Relaxed point defects in InN (P63mc)

Each is one defect in a periodic cell, named by the atoms that it adds and removes. Nearby atoms may have rearranged, and its site needn't be the most stable one. Unless it was free, the lattice is the bulk crystal's, which may come from another functional.

One N vacancy (In36N35, charge +1), loosely relaxed in r2SCAN:
71
Lattice="10.6425 0 0 5.3212 9.2166 0 0 0 11.4445" pbc="T T T"
In 10.642 2.045 0.012
N 3.538 2.049 2.168
N 7.107 2.047 2.167
N 5.321 5.116 2.158
N 8.87 5.109 2.165
N 12.417 5.105 2.164
N 7.089 8.197 2.169
N 10.644 8.189 2.159
N 14.198 8.198 2.169
In 1.78 1.017 2.859
In 5.323 1.009 2.865
In 8.872 1.023 2.856
In 3.556 4.098 2.869
In 7.088 4.1 2.867
In 10.642 4.108 2.859
In 5.324 7.156 2.865
In 8.877 7.17 2.866
In 12.407 7.169 2.864
N 1.761 1.033 5.012
N 5.323 1.026 5.029
N 8.884 1.031 5.013
N 3.551 4.098 5.032
N 7.098 4.098 5.032
N 10.644 4.081 5.014
N 5.325 7.168 5.03
N 8.872 7.17 5.03
N 12.42 7.168 5.028
In 3.55 2.052 5.718
In 7.099 2.052 5.719
In 5.325 5.122 5.724
In 8.87 5.122 5.721
In 12.421 5.121 5.721
In 7.096 8.192 5.717
In 10.647 8.194 5.722
In 14.196 8.192 5.716
In 10.644 2.05 5.755
N 3.534 2.037 7.89
N 7.096 2.039 7.893
N 10.637 2.043 7.912
N 5.316 5.114 7.891
N 8.873 5.111 7.894
N 12.402 5.111 7.894
N 7.09 8.195 7.888
N 10.638 8.187 7.889
N 14.186 8.193 7.887
In 1.766 1.018 8.595
In 5.315 1.018 8.573
In 8.865 1.017 8.593
In 3.542 4.09 8.572
In 7.09 4.092 8.575
In 10.637 4.087 8.6
In 5.317 7.164 8.574
In 8.865 7.165 8.572
In 12.411 7.165 8.572
N 5.325 1.027 10.748
N 3.553 4.097 10.744
N 7.1 4.1 10.746
N 5.327 7.17 10.746
N 8.876 7.172 10.747
N 12.421 7.169 10.748
N 1.768 1.031 10.785
N 8.876 1.029 10.782
N 10.646 4.087 10.793
In 3.56 2.059 11.434
In 7.088 2.06 11.434
In 5.326 5.123 11.43
In 8.862 5.131 11.438
In 12.434 5.127 11.433
In 7.101 8.182 11.439
In 10.649 8.196 11.433
In 14.196 8.181 11.435

One In vacancy (In35N36, charge -3), loosely relaxed in r2SCAN:
71
Lattice="10.6425 0 0 5.3212 9.2166 0 0 0 11.4445" pbc="T T T"
N 7.085 2.049 2.169
N 3.56 2.05 2.173
N 5.324 5.12 2.175
N 8.861 5.125 2.173
N 12.427 5.125 2.173
N 7.098 8.181 2.175
N 10.643 8.19 2.161
N 14.187 8.179 2.17
N 10.643 2.042 2.398
In 1.75 1.038 2.819
In 5.322 1.023 2.845
In 8.893 1.036 2.811
In 10.644 4.063 2.808
In 8.866 7.164 2.846
In 12.417 7.164 2.846
In 3.543 4.091 2.851
In 7.104 4.088 2.851
In 5.32 7.177 2.852
N 1.808 1.01 5.03
N 5.324 1.019 5.022
N 8.844 1.008 5.026
N 3.554 4.099 5.027
N 7.095 4.097 5.026
N 10.647 4.128 5.023
N 5.324 7.167 5.028
N 8.873 7.17 5.023
N 12.414 7.17 5.023
In 10.647 2.05 5.644
In 3.552 2.045 5.727
In 7.1 2.042 5.723
In 5.326 5.123 5.725
In 8.88 5.121 5.724
In 12.412 5.122 5.726
In 7.103 8.201 5.728
In 10.644 8.193 5.73
In 14.187 8.199 5.726
N 10.638 2.048 7.813
N 3.555 2.052 7.883
N 7.088 2.05 7.878
N 5.323 5.121 7.892
N 8.861 5.12 7.881
N 12.423 5.122 7.883
N 7.092 8.185 7.884
N 10.64 8.19 7.899
N 14.188 8.184 7.881
In 1.738 1.044 8.635
In 5.32 1.029 8.617
In 8.893 1.039 8.635
In 3.542 4.093 8.59
In 7.101 4.088 8.589
In 10.641 4.058 8.64
In 5.318 7.176 8.591
In 8.859 7.161 8.619
In 12.42 7.162 8.618
N 1.89 0.963 10.704
N 8.774 0.969 10.706
N 10.648 4.225 10.71
N 5.324 1.042 10.775
N 3.562 4.104 10.759
N 7.088 4.098 10.757
N 5.319 7.161 10.759
N 8.854 7.16 10.777
N 12.434 7.16 10.776
In 3.503 2.033 11.428
In 7.152 2.027 11.424
In 5.327 5.123 11.44
In 8.909 5.083 11.428
In 12.383 5.087 11.428
In 7.084 8.246 11.431
In 10.644 8.192 11.414
In 14.2 8.254 11.426

One In vacancy (In35N36, charge -2, atomic moments summing to 0.7 μB), loosely relaxed in r2SCAN:
71
Lattice="10.6425 0 0 5.3212 9.2166 0 0 0 11.4445" pbc="T T T"
In 7.099 2.092 0.025
In 5.329 5.126 0.011
In 14.225 8.173 0.023
N 3.556 2.047 2.172
N 7.084 2.047 2.189
N 5.322 5.119 2.184
N 8.862 5.124 2.174
N 12.424 5.123 2.168
N 7.098 8.179 2.178
N 10.643 8.19 2.168
N 14.184 8.179 2.187
N 10.631 2.031 2.306
In 1.74 1.038 2.813
In 8.894 1.035 2.842
In 10.643 4.051 2.797
In 5.313 1.02 2.856
In 3.54 4.089 2.852
In 7.104 4.096 2.862
In 5.326 7.173 2.863
In 8.867 7.163 2.852
In 12.41 7.158 2.854
N 1.803 1.017 5.022
N 5.328 1.024 5.033
N 8.853 1.015 5.045
N 3.559 4.101 5.025
N 7.1 4.098 5.035
N 10.65 4.121 5.01
N 5.326 7.171 5.036
N 8.878 7.174 5.028
N 12.42 7.172 5.029
In 3.55 2.05 5.719
In 7.101 2.048 5.727
In 10.654 2.056 5.651
In 5.328 5.125 5.722
In 8.887 5.123 5.717
In 12.416 5.119 5.712
In 7.107 8.205 5.722
In 10.65 8.195 5.73
In 14.192 8.198 5.726
N 10.649 2.053 7.827
N 3.551 2.05 7.882
N 7.086 2.047 7.896
N 5.32 5.118 7.89
N 8.863 5.119 7.877
N 12.425 5.117 7.874
N 7.093 8.188 7.884
N 10.641 8.189 7.903
N 14.186 8.183 7.894
In 1.753 1.038 8.621
In 5.31 1.025 8.602
In 8.901 1.041 8.558
In 3.543 4.092 8.588
In 7.099 4.099 8.585
In 10.644 4.077 8.623
In 5.326 7.168 8.585
In 8.859 7.16 8.607
In 12.413 7.152 8.6
N 8.676 0.912 10.679
N 1.876 0.972 10.714
N 10.65 4.214 10.71
N 5.337 1.036 10.771
N 3.571 4.109 10.755
N 7.095 4.118 10.754
N 5.339 7.159 10.754
N 8.868 7.172 10.767
N 12.435 7.176 10.767
In 3.508 2.052 11.439
In 8.909 5.105 11.437
In 12.397 5.084 11.434
In 7.099 8.233 11.443
In 10.643 8.19 11.434

One interstitial N atom (In36N37, charge +1, atomic moments summing to 1.4 μB), loosely relaxed in r2SCAN:
73
Lattice="10.6425 0 0 5.3212 9.2166 0 0 0 11.4445" pbc="T T T"
In 3.549 2.04 0.002
In 7.105 2.037 0.003
In 5.329 5.107 0.01
In 10.649 8.191 0.002
N 9.973 2.252 1.991
N 11.289 2.302 2.035
N 3.607 2.046 2.169
N 7.025 2.044 2.169
N 5.325 5.113 2.176
N 8.846 5.153 2.167
N 12.453 5.164 2.163
N 7.082 8.178 2.162
N 10.64 8.182 2.175
N 14.202 8.177 2.162
In 5.315 1.004 2.878
In 3.551 4.087 2.859
In 7.095 4.084 2.859
In 10.654 4.351 2.944
In 5.32 7.148 2.873
In 8.861 7.176 2.864
In 12.421 7.18 2.863
In 2.014 0.901 2.965
In 8.608 0.893 2.974
N 5.326 1.013 5.044
N 3.553 4.09 5.026
N 7.102 4.09 5.026
N 5.328 7.157 5.035
N 8.875 7.17 5.03
N 12.421 7.171 5.029
N 1.786 1.008 5.082
N 8.863 1.01 5.085
N 10.647 4.104 5.06
In 10.647 2.049 5.727
In 3.574 2.061 5.748
In 5.328 5.108 5.728
In 8.849 5.129 5.738
In 12.447 5.129 5.738
In 10.649 8.187 5.739
In 7.076 2.063 5.751
In 7.096 8.158 5.751
In 14.202 8.158 5.75
N 3.552 2.04 7.901
N 7.077 2.041 7.903
N 10.637 2.041 7.907
N 5.318 5.099 7.896
N 8.849 5.117 7.894
N 12.426 5.116 7.893
N 7.089 8.162 7.905
N 10.638 8.177 7.903
N 14.189 8.16 7.902
In 1.789 0.996 8.544
In 8.842 0.995 8.538
In 10.637 4.12 8.541
In 5.314 1.006 8.6
In 3.546 4.083 8.599
In 7.087 4.083 8.602
In 5.317 7.14 8.596
In 8.868 7.157 8.601
In 12.408 7.158 8.599
N 1.793 1.002 10.719
N 8.854 0.999 10.709
N 10.649 4.13 10.715
N 5.326 1.019 10.762
N 3.552 4.085 10.767
N 7.106 4.084 10.77
N 5.327 7.153 10.763
N 8.874 7.166 10.767
N 12.423 7.167 10.764
In 10.643 2.056 11.149
In 8.873 5.117 11.441
In 12.427 5.118 11.439
In 7.095 8.185 11.432
In 14.202 8.185 11.432

One interstitial N atom (In36N37, charge +3), loosely relaxed in r2SCAN:
73
Lattice="10.6425 0 0 5.3212 9.2166 0 0 0 11.4445" pbc="T T T"
In 5.323 5.11 0.015
In 10.648 8.176 0.005
N 10.67 1.223 1.532
N 3.553 2.038 2.164
N 7.095 2.042 2.164
N 5.319 5.104 2.179
N 8.854 5.07 2.157
N 12.424 5.066 2.16
N 7.1 8.157 2.173
N 10.645 8.163 2.179
N 14.19 8.161 2.176
N 10.666 2.057 2.305
In 5.325 1.006 2.845
In 8.875 7.118 2.847
In 12.417 7.118 2.846
In 3.565 4.079 2.885
In 7.07 4.083 2.887
In 5.322 7.135 2.887
In 2.224 0.756 3.128
In 8.434 0.766 3.12
In 10.637 4.451 3.052
N 5.325 1.003 5.011
N 3.553 4.08 5.035
N 7.088 4.083 5.038
N 5.324 7.142 5.039
N 8.872 7.155 5.011
N 12.419 7.152 5.01
N 10.64 4.087 5.121
N 1.789 0.993 5.155
N 8.859 0.997 5.152
In 10.647 8.173 5.731
In 10.646 2.038 5.79
In 3.608 2.073 5.784
In 7.043 2.074 5.782
In 5.32 5.104 5.751
In 8.821 5.128 5.76
In 12.464 5.125 5.759
In 7.09 8.1 5.784
In 14.2 8.104 5.78
N 3.588 2.053 7.917
N 7.057 2.054 7.915
N 5.32 5.108 7.912
N 8.828 5.132 7.9
N 12.454 5.127 7.898
N 7.097 8.134 7.918
N 14.192 8.134 7.914
N 10.645 8.177 7.898
N 10.644 2.04 8.016
In 1.863 0.958 8.481
In 8.782 0.958 8.483
In 10.639 4.199 8.48
In 5.323 0.991 8.627
In 3.56 4.093 8.62
In 7.079 4.094 8.619
In 5.321 7.136 8.63
In 8.882 7.159 8.621
In 12.406 7.156 8.619
N 1.819 0.992 10.684
N 8.831 0.992 10.684
In 10.644 2.056 10.66
N 10.644 4.144 10.682
N 5.327 1.009 10.789
N 3.551 4.082 10.783
N 7.095 4.083 10.781
N 5.325 7.163 10.793
N 8.873 7.154 10.784
N 12.423 7.154 10.784
In 3.548 2.038 11.427
In 7.104 2.041 11.426
In 8.868 5.1 11.424
In 12.421 5.1 11.426
In 7.1 8.184 11.431
In 14.195 8.185 11.434

One interstitial N atom (In36N37, charge -3), loosely relaxed in r2SCAN:
73
Lattice="10.6425 0 0 5.3212 9.2166 0 0 0 11.4445" pbc="T T T"
In 8.891 5.13 0.002
In 10.655 8.185 0.002
In 10.647 1.925 0.087
In 7.008 8.256 0.094
In 14.313 8.272 0.099
N 0.026 0.014 1.164
N 3.517 2.029 2.163
N 7.104 2.035 2.167
N 5.317 5.145 2.167
N 8.877 5.111 2.167
N 12.411 5.115 2.164
N 10.647 8.185 2.166
N 10.618 2.274 2.339
N 7.321 8.042 2.324
N 13.983 8.076 2.337
In 1.656 0.941 2.728
In 5.327 7.302 2.727
In 5.312 1.006 2.826
In 8.956 0.962 2.751
In 3.535 4.097 2.824
In 7.103 4.103 2.823
In 10.647 4.207 2.954
In 8.986 7.096 2.963
In 12.317 7.104 2.955
N 1.776 1.02 4.966
N 5.325 1.007 5.008
N 8.872 1.023 4.979
N 3.539 4.106 5.005
N 7.116 4.107 5.005
N 5.328 7.178 4.96
N 10.652 4.145 5.124
N 8.926 7.137 5.134
N 12.38 7.141 5.127
In 10.649 2.046 5.636
In 5.328 5.139 5.648
In 7.106 8.19 5.634
In 14.196 8.19 5.635
In 3.541 2.045 5.652
In 7.106 2.047 5.658
In 8.863 5.108 5.806
In 12.439 5.112 5.804
In 10.653 8.21 5.804
N 10.643 2.047 7.817
N 3.565 2.057 7.823
N 7.072 2.059 7.827
N 5.322 5.099 7.819
N 7.1 8.187 7.814
N 14.188 8.188 7.813
N 8.87 5.113 7.967
N 12.419 5.116 7.965
N 10.646 8.194 7.964
In 1.781 1.022 8.519
In 8.859 1.024 8.516
In 5.321 7.16 8.521
In 5.317 1.043 8.591
In 10.645 4.049 8.632
In 3.568 4.084 8.588
In 7.075 4.087 8.592
In 8.835 7.186 8.626
In 12.455 7.187 8.63
N 1.863 1.069 10.632
N 8.797 1.08 10.627
N 5.335 7.096 10.636
N 5.33 1.029 10.755
N 10.655 4.048 10.79
N 3.559 4.105 10.753
N 7.101 4.105 10.757
N 8.841 7.196 10.785
N 12.474 7.203 10.791
In 3.553 2.056 11.43
In 7.106 2.055 11.433
In 5.33 5.138 11.435
In 12.417 5.136 11.443

One interstitial N atom (In36N37, charge +2, atomic moments summing to 0.7 μB), loosely relaxed in r2SCAN:
73
Lattice="10.6425 0 0 5.3212 9.2166 0 0 0 11.4445" pbc="T T T"
In 5.326 5.116 0.008
In 10.649 8.189 0.001
N 10.042 2.158 1.949
N 11.238 2.17 1.98
N 3.597 2.046 2.168
N 7.045 2.05 2.167
N 5.321 5.12 2.174
N 8.843 5.129 2.162
N 12.445 5.128 2.161
N 7.085 8.179 2.16
N 10.645 8.176 2.175
N 14.203 8.18 2.16
In 5.321 1.01 2.866
In 3.566 4.084 2.872
In 7.075 4.087 2.874
In 5.321 7.151 2.879
In 8.858 7.173 2.856
In 12.431 7.171 2.854
In 2.089 0.853 3.026
In 8.552 0.855 3.024
In 10.644 4.496 3.023
N 5.321 1.012 5.032
N 3.551 4.09 5.03
N 7.091 4.092 5.033
N 5.322 7.16 5.036
N 8.87 7.165 5.02
N 12.416 7.164 5.018
N 1.784 1.01 5.109
N 8.855 1.013 5.107
N 10.641 4.104 5.09
In 5.32 5.115 5.738
In 10.644 8.186 5.734
In 10.642 2.043 5.754
In 3.583 2.067 5.761
In 7.057 2.069 5.764
In 8.825 5.135 5.759
In 12.461 5.134 5.755
In 7.091 8.145 5.762
In 14.195 8.147 5.758
N 10.642 2.047 7.949
N 3.569 2.053 7.906
N 7.071 2.056 7.908
N 5.321 5.112 7.903
N 8.841 5.132 7.902
N 12.443 5.13 7.899
N 7.096 8.158 7.907
N 10.644 8.184 7.899
N 14.19 8.16 7.903
In 1.825 0.986 8.516
In 8.815 0.987 8.515
In 10.642 4.161 8.505
In 5.32 1.007 8.607
In 3.557 4.093 8.608
In 7.084 4.095 8.61
In 5.32 7.149 8.604
In 8.877 7.169 8.61
In 12.41 7.167 8.607
N 1.806 1.001 10.707
N 8.842 1.002 10.705
N 10.646 4.152 10.691
N 5.326 1.016 10.768
N 3.552 4.087 10.774
N 7.101 4.09 10.775
N 5.325 7.163 10.769
N 8.872 7.167 10.774
N 12.423 7.165 10.772
In 10.645 2.068 10.892
In 3.554 2.043 11.442
In 7.096 2.046 11.442
In 8.869 5.117 11.432
In 12.427 5.115 11.43
In 7.094 8.187 11.43
In 14.2 8.187 11.429

One interstitial N atom (In36N37, charge -2, atomic moments summing to 0.8 μB), loosely relaxed in r2SCAN:
73
Lattice="10.6425 0 0 5.3212 9.2166 0 0 0 11.4445" pbc="T T T"
In 3.54 2.046 -0.001
In 14.235 8.226 0.03
In 10.609 1.936 0.089
In 6.981 8.225 0.094
N 15.867 9.175 1.244
N 7.142 2.041 2.161
N 3.569 2.055 2.172
N 8.893 5.125 2.168
N 12.434 5.12 2.159
N 5.344 5.157 2.161
N 10.658 8.198 2.16
N 10.704 2.256 2.3
N 7.316 8.123 2.295
N 14 8.074 2.267
In 8.988 0.972 2.748
In 5.342 7.293 2.744
In 1.745 0.996 2.808
In 5.351 1.02 2.833
In 3.563 4.116 2.835
In 7.121 4.107 2.826
In 10.666 4.198 2.936
In 8.976 7.126 2.941
In 12.324 7.107 2.922
N 1.798 1.031 5.01
N 5.338 1.018 5.013
N 8.896 1.027 4.966
N 3.554 4.108 5.015
N 7.122 4.11 5.004
N 5.341 7.187 4.962
N 10.658 4.14 5.105
N 8.92 7.151 5.11
N 12.398 7.152 5.089
In 14.205 8.197 5.643
In 3.564 2.054 5.691
In 7.124 2.05 5.657
In 10.661 2.053 5.666
In 5.339 5.144 5.656
In 7.112 8.197 5.668
In 8.872 5.116 5.786
In 12.443 5.119 5.784
In 10.66 8.212 5.782
N 10.642 2.04 7.842
N 7.074 2.055 7.827
N 5.318 5.098 7.827
N 7.09 8.189 7.844
N 14.18 8.184 7.818
N 3.548 2.044 7.863
N 8.866 5.114 7.947
N 12.413 5.109 7.944
N 10.636 8.191 7.942
In 8.852 1.02 8.517
In 5.311 7.154 8.525
In 1.766 1.015 8.569
In 5.32 1.035 8.586
In 3.559 4.084 8.585
In 7.077 4.086 8.583
In 10.637 4.056 8.622
In 8.836 7.179 8.619
In 12.434 7.175 8.603
N 8.788 1.051 10.638
N 5.3 7.094 10.648
N 1.808 1.045 10.709
N 3.545 4.089 10.75
N 7.095 4.099 10.75
N 5.312 1.025 10.752
N 10.636 4.043 10.782
N 8.818 7.192 10.779
N 12.423 7.173 10.761
In 7.09 2.05 11.428
In 5.317 5.121 11.43
In 8.879 5.13 11.442
In 12.403 5.114 11.439
In 10.628 8.183 11.439

One interstitial In atom (In37N36, charge +3), loosely relaxed in r2SCAN:
73
Lattice="10.6425 0 0 5.3212 9.2166 0 0 0 11.4445" pbc="T T T"
In 7.11 2.045 0.013
In 3.563 2.055 0.011
In 5.332 5.123 0.012
In 8.852 5.111 0.012
In 12.442 5.111 0.009
In 10.648 8.217 0.011
In 10.639 0.006 1.038
N 10.645 1.958 2.106
N 7.012 8.242 2.104
N 14.265 8.231 2.106
N 3.57 2.059 2.167
N 7.076 2.057 2.169
N 5.323 5.092 2.167
N 8.859 5.115 2.171
N 12.421 5.114 2.169
N 10.639 8.196 2.17
In 5.321 1.035 2.881
In 3.559 4.087 2.881
In 7.081 4.085 2.884
In 10.64 4.092 2.854
In 8.86 7.17 2.852
In 12.417 7.168 2.854
In 1.895 1.093 3.012
In 8.746 1.086 3.015
In 5.317 7.029 3.01
N 5.332 1.051 5.036
N 3.575 4.09 5.038
N 7.087 4.089 5.04
N 10.651 4.075 5.004
N 8.853 7.188 5.001
N 12.446 7.186 5.003
N 1.787 1.032 5.122
N 8.872 1.03 5.124
N 5.329 7.164 5.121
In 8.865 5.12 5.658
In 12.438 5.117 5.659
In 10.649 8.213 5.658
In 3.578 2.064 5.783
In 7.084 2.064 5.788
In 10.651 2.061 5.783
In 5.332 5.099 5.785
In 7.108 8.194 5.782
In 14.193 8.192 5.785
N 8.848 5.104 7.818
N 12.435 5.102 7.818
N 10.639 8.209 7.817
N 3.548 2.042 7.947
N 7.104 2.037 7.954
N 10.644 2.051 7.959
N 5.324 5.12 7.951
N 7.102 8.184 7.958
N 14.183 8.181 7.963
In 10.64 4.149 8.466
In 8.916 7.134 8.469
In 12.364 7.134 8.467
In 1.778 1.021 8.596
In 5.323 1.005 8.589
In 8.874 1.017 8.604
In 3.538 4.099 8.588
In 7.106 4.095 8.59
In 5.324 7.163 8.601
N 10.645 4.281 10.637
N 9.026 7.079 10.641
N 12.266 7.079 10.636
N 1.715 0.989 10.834
N 5.334 1.024 10.761
N 3.556 4.101 10.761
N 7.104 4.093 10.763
N 5.33 7.263 10.845
N 8.967 0.974 10.851
In 10.666 2.348 11.232
In 13.939 8.037 11.228
In 7.358 8.059 11.232

N in place of one In atom (In35N37, charge +2), loosely relaxed in r2SCAN:
72
Lattice="10.6425 0 0 5.3212 9.2166 0 0 0 11.4445" pbc="T T T"
In 7.045 2.135 0.041
In 5.273 5.133 0.003
In 8.752 5.128 0.045
In 14.257 8.142 0.049
In 10.677 8.16 0.005
In 12.448 5.025 0.051
N 10.042 2.407 0.203
N 10.334 2.239 1.533
N 3.55 2.073 2.131
N 7.065 8.16 2.137
N 7.041 2.084 2.177
N 5.28 5.133 2.173
N 8.798 5.136 2.18
N 12.397 5.117 2.178
N 10.634 8.187 2.174
N 14.173 8.194 2.172
In 1.834 0.978 2.707
In 8.794 1.022 2.775
In 10.593 4.156 2.786
In 5.295 1.011 2.875
In 3.528 4.093 2.892
In 7.039 4.118 2.914
In 5.305 7.169 2.893
In 8.856 7.182 2.878
In 12.396 7.168 2.893
N 1.758 1.026 4.882
N 8.882 1.037 4.94
N 10.629 4.069 4.946
N 5.33 1.017 5.036
N 3.524 4.095 5.05
N 8.871 7.155 5.038
N 7.079 4.098 5.069
N 5.302 7.179 5.052
N 12.428 7.155 5.064
In 3.535 2.034 5.695
In 7.11 2.042 5.723
In 10.664 2.03 5.67
In 5.297 5.128 5.735
In 8.874 5.103 5.727
In 12.384 5.097 5.745
In 7.094 8.205 5.694
In 10.644 8.185 5.732
In 14.186 8.223 5.745
N 10.724 1.987 7.832
N 3.581 2.017 7.857
N 7.153 2.03 7.921
N 5.297 5.119 7.898
N 8.899 5.061 7.922
N 7.12 8.16 7.856
N 10.664 8.163 7.896
N 12.361 5.068 7.961
N 14.191 8.245 7.967
In 1.836 0.975 8.642
In 5.353 0.997 8.557
In 8.962 1.094 8.605
In 10.616 3.962 8.611
In 3.542 4.055 8.561
In 7.071 4.096 8.559
In 8.889 7.136 8.561
In 12.423 7.144 8.602
In 5.339 7.172 8.561
N 1.921 0.934 10.738
N 5.444 0.98 10.734
N 3.536 4.055 10.736
N 7.04 4.119 10.733
N 8.943 7.09 10.736
N 5.339 7.175 10.734
N 12.458 7.11 10.783
N 9.24 1.499 11.005
N 10.436 3.574 11.009
In 3.586 1.988 11.39
In 7.139 8.186 11.401

N in place of one In atom (In35N37, charge -2), loosely relaxed in r2SCAN:
72
Lattice="10.6425 0 0 5.3212 9.2166 0 0 0 11.4445" pbc="T T T"
In 7.067 2.117 0.084
In 14.23 8.163 0.087
N 10.185 1.804 0.331
N 10.297 1.778 1.669
N 3.503 2.053 2.138
N 12.388 5.063 2.138
N 6.989 2.043 2.225
N 5.307 5.107 2.168
N 8.822 5.08 2.15
N 14.128 8.082 2.23
N 7.043 8.166 2.153
N 10.604 8.169 2.161
In 1.716 1.014 2.692
In 10.6 4.025 2.707
In 3.528 4.085 2.847
In 8.829 7.138 2.84
In 8.687 0.905 2.875
In 5.229 0.989 2.881
In 7.063 4.087 2.9
In 5.3 7.136 2.897
In 12.335 7.09 2.882
N 1.73 1.03 4.892
N 10.627 4.049 4.906
N 5.31 1.013 5.049
N 8.848 1.006 5.016
N 3.541 4.093 5.013
N 8.855 7.158 5.006
N 12.4 7.16 5.05
N 7.08 4.074 5.062
N 5.297 7.162 5.061
In 3.51 2.04 5.687
In 10.634 2.039 5.706
In 5.308 5.11 5.739
In 8.882 5.1 5.692
In 12.389 5.09 5.692
In 7.086 8.21 5.688
In 10.621 8.178 5.737
In 7.094 2.03 5.773
In 14.173 8.193 5.776
N 3.591 2.066 7.847
N 8.889 5.127 7.847
N 7.112 8.209 7.845
N 10.707 2.081 7.862
N 5.346 5.136 7.901
N 12.453 5.15 7.851
N 10.66 8.202 7.899
N 7.179 2.03 7.963
N 14.215 8.275 7.967
In 1.821 1.038 8.63
In 5.348 1.034 8.588
In 3.561 4.106 8.565
In 7.129 4.11 8.575
In 10.678 4.125 8.622
In 5.348 7.194 8.578
In 8.874 7.169 8.578
In 12.439 7.185 8.594
In 9.007 1.105 8.722
N 1.974 0.942 10.7
N 3.587 4.123 10.733
N 7.109 4.101 10.747
N 10.664 4.345 10.682
N 8.866 7.178 10.739
N 5.412 1.038 10.756
N 5.328 7.191 10.75
N 12.473 7.25 10.762
N 9.119 1.198 11.178
In 3.556 2.064 11.396
In 5.342 5.142 11.437
In 8.898 5.133 11.409
In 12.427 5.132 11.398
In 7.114 8.225 11.412
In 10.638 8.193 11.419

N in place of one In atom (In35N37, charge +3, atomic moments summing to 0.6 μB), loosely relaxed in r2SCAN:
72
Lattice="10.6425 0 0 5.3212 9.2166 0 0 0 11.4445" pbc="T T T"
In 7.043 2.143 0.032
In 5.269 5.145 0.007
In 8.751 5.121 0.039
In 10.682 8.166 0.014
In 12.462 5.06 0.059
In 14.26 8.167 0.052
N 10.06 2.387 0.195
N 10.358 2.214 1.525
N 7.064 8.163 2.15
N 3.538 2.074 2.151
N 7.04 2.083 2.164
N 5.276 5.132 2.172
N 8.8 5.127 2.17
N 12.389 5.125 2.18
N 10.627 8.189 2.176
N 14.168 8.199 2.175
In 1.843 0.967 2.766
In 8.786 1.023 2.785
In 10.595 4.151 2.789
In 5.302 1.008 2.884
In 3.519 4.11 2.902
In 7.035 4.116 2.912
In 5.29 7.166 2.897
In 8.866 7.169 2.886
In 12.392 7.174 2.9
N 1.757 1.025 4.92
N 8.882 1.041 4.945
N 10.629 4.069 4.949
N 5.332 1.022 5.041
N 8.875 7.151 5.043
N 3.517 4.104 5.058
N 7.078 4.102 5.07
N 5.297 7.181 5.054
N 12.427 7.159 5.07
In 3.545 2.045 5.687
In 7.112 2.046 5.727
In 10.649 2.039 5.675
In 5.294 5.13 5.731
In 8.875 5.1 5.73
In 7.094 8.186 5.685
In 10.644 8.189 5.73
In 14.182 8.227 5.747
In 12.374 5.104 5.751
N 10.698 1.997 7.842
N 3.577 2.021 7.858
N 7.143 2.033 7.927
N 5.287 5.119 7.896
N 8.89 5.058 7.928
N 7.114 8.148 7.855
N 10.654 8.167 7.896
N 12.352 5.073 7.971
N 14.185 8.247 7.968
In 1.815 0.979 8.509
In 5.349 0.998 8.549
In 8.889 7.132 8.548
In 8.942 1.089 8.613
In 10.609 3.973 8.617
In 3.534 4.063 8.554
In 7.058 4.101 8.552
In 5.326 7.167 8.553
In 12.416 7.153 8.597
N 2.089 0.835 10.643
N 5.415 0.988 10.733
N 3.53 4.073 10.728
N 7.035 4.125 10.725
N 8.944 7.1 10.731
N 5.332 7.184 10.726
N 12.462 7.133 10.779
N 9.246 1.469 10.999
N 10.447 3.556 11.001
In 3.652 2.063 11.442
In 7.133 8.086 11.441

N in place of one In atom (In35N37, charge +1, atomic moments summing to 0.7 μB), loosely relaxed in r2SCAN:
72
Lattice="10.6425 0 0 5.3212 9.2166 0 0 0 11.4445" pbc="T T T"
In 7.046 2.148 0.047
In 12.442 5.008 0.041
In 5.268 5.149 0.005
In 8.781 5.104 0.032
In 10.685 8.161 0.004
In 14.282 8.207 0.027
N 10.069 2.381 0.226
N 10.388 2.191 1.563
N 3.543 2.07 2.131
N 7.063 8.165 2.132
N 7.026 2.086 2.187
N 5.275 5.135 2.177
N 8.798 5.132 2.176
N 12.384 5.113 2.175
N 10.628 8.186 2.175
N 14.169 8.209 2.162
In 1.749 1.026 2.618
In 8.792 1.038 2.782
In 10.585 4.136 2.79
In 5.279 1.011 2.877
In 3.52 4.091 2.881
In 7.037 4.121 2.912
In 5.298 7.177 2.876
In 8.847 7.183 2.872
In 12.399 7.167 2.876
N 1.745 1.034 4.836
N 8.882 1.039 4.95
N 5.331 1.019 5.043
N 3.522 4.099 5.047
N 10.63 4.064 4.955
N 5.301 7.183 5.043
N 8.874 7.153 5.039
N 7.082 4.1 5.076
N 12.431 7.152 5.054
In 3.52 2.029 5.672
In 7.113 2.041 5.733
In 10.665 2.026 5.687
In 5.296 5.132 5.726
In 8.88 5.102 5.736
In 12.38 5.098 5.749
In 7.094 8.218 5.668
In 10.649 8.183 5.726
In 14.185 8.225 5.747
N 3.577 2.013 7.844
N 10.723 1.979 7.849
N 7.123 8.162 7.84
N 7.162 2.025 7.933
N 8.91 5.049 7.933
N 5.298 5.119 7.89
N 10.665 8.16 7.893
N 12.361 5.067 7.966
N 14.189 8.243 7.964
In 5.351 0.996 8.554
In 3.545 4.051 8.558
In 7.069 4.096 8.564
In 8.889 7.132 8.554
In 12.425 7.144 8.611
In 5.342 7.172 8.556
In 1.838 0.97 8.653
In 8.969 1.084 8.658
In 10.627 3.949 8.652
N 5.443 0.984 10.732
N 3.547 4.056 10.73
N 7.035 4.135 10.735
N 8.954 7.084 10.73
N 5.348 7.181 10.725
N 1.902 0.942 10.761
N 12.475 7.115 10.792
N 9.195 1.5 11.046
N 10.463 3.56 11.029
In 3.591 1.993 11.393
In 7.154 8.171 11.398
